Relaxed point defects in Zr6Pt7Ga16 (Fm-3m)

Each is one defect in a periodic cell, named by the atoms that it adds and removes. Nearby atoms may have rearranged, and its site needn't be the most stable one. Unless it was free, the lattice is the bulk crystal's, which may come from another functional.

One interstitial H atom (Ga16HPt7Zr6), relaxed in r2SCAN with the lattice free:
30
Lattice="-6.2024 0 6.2021 0 6.2021 6.2021 0 6.2021 -6.2021" pbc="T T T"
Ga -1.972 4.226 -2.04
Ga -1.972 8.234 -2.04
Pt -3.071 3.133 -0.035
Zr -2.322 6.23 -0.035
Ga -1.474 1.532 1.469
Ga -4.669 4.728 1.467
Ga -4.669 7.732 1.467
Ga -1.474 10.928 1.469
Ga -1.972 4.226 1.969
Ga -1.972 8.234 1.969
Pt -3.071 0.028 3.07
Pt -6.17 3.129 3.066
Pt -3.071 6.23 3.062
Zr -6.171 6.23 3.81
Ga -4.169 4.228 4.165
Ga -4.169 8.232 4.165
Ga -4.669 1.53 4.665
Ga -1.474 4.726 4.663
Ga -1.474 7.734 4.663
Ga -4.669 10.93 4.665
Pt -6.178 0.028 6.167
Pt -3.071 3.125 6.167
Zr -6.171 3.873 6.167
H -6.193 6.23 6.167
Zr -3.806 6.23 6.167
Zr -6.171 8.587 6.167
Ga -4.169 4.228 8.169
Ga -4.169 8.232 8.169
Zr -6.171 6.23 8.524
Pt -6.17 3.129 9.268

One interstitial He atom (Ga16HePt7Zr6), relaxed in r2SCAN with the lattice free:
30
Lattice="6.2425 0 -6.2425 -6.2425 -6.2425 0 0 6.2425 -6.2425" pbc="T T T"
Ga 1.563 1.498 -10.967
Ga 4.726 4.662 -10.967
Pt -0.015 3.08 -9.385
Pt 3.145 6.239 -9.385
Zr 0.023 -0.041 -8.803
Ga -1.913 -1.977 -8.2
Ga 1.96 1.895 -8.2
Ga 1.848 -1.866 -8.088
Ga -1.801 1.783 -8.088
Ga 4.726 1.498 -7.804
Ga 1.563 4.662 -7.804
Zr 0.023 -2.581 -6.264
Zr -2.516 -0.041 -6.264
Zr 2.563 -0.041 -6.264
Zr 0.023 2.498 -6.264
Pt -3.098 3.08 -6.302
Pt 0.023 6.201 -6.264
Pt 3.145 3.08 -6.226
Ga -1.508 -4.752 -4.733
Ga -4.688 -1.573 -4.733
Ga -1.801 -1.866 -4.44
Ga 1.848 1.783 -4.44
Ga 1.96 -1.977 -4.328
Ga -1.913 1.895 -4.328
Zr 0.023 -0.041 -3.725
He -3.098 -3.163 -3.143
Pt -3.098 -0.079 -3.143
Pt 0.061 3.08 -3.143
Ga -4.688 -4.752 -1.553
Ga -1.508 -1.573 -1.553
